Relaxed structures from a DFT study of gaseous POI; name: iodooxophosphorus

They can include metastable forms and fragments. An ion may have rearranged or come apart. Learned potentials proposed many of the starting structures.

The neutral form of POI (1 I, 1 O and 1 P atoms, singlet), relaxed in ωB97X-D3(BJ):
3
pbc="F F F"
P -0.659 0.437 -0.11
O 0.165 0.652 -1.297
I 0.493 -1.089 1.407

The cation of POI (1 I, 1 O and 1 P atoms, charge +1, doublet), relaxed in ωB97X-D3(BJ):
3
pbc="F F F"
P -0.801 0.504 -0.036
O -0.052 0.746 -1.237
I 0.853 -1.25 1.273

The anion of POI (1 I, 1 O and 1 P atoms, charge -1, doublet), relaxed in ωB97X-D3(BJ):
3
pbc="F F F"
P -0.735 0.462 -0.131
O 0.104 0.718 -1.353
I 0.631 -1.179 1.484
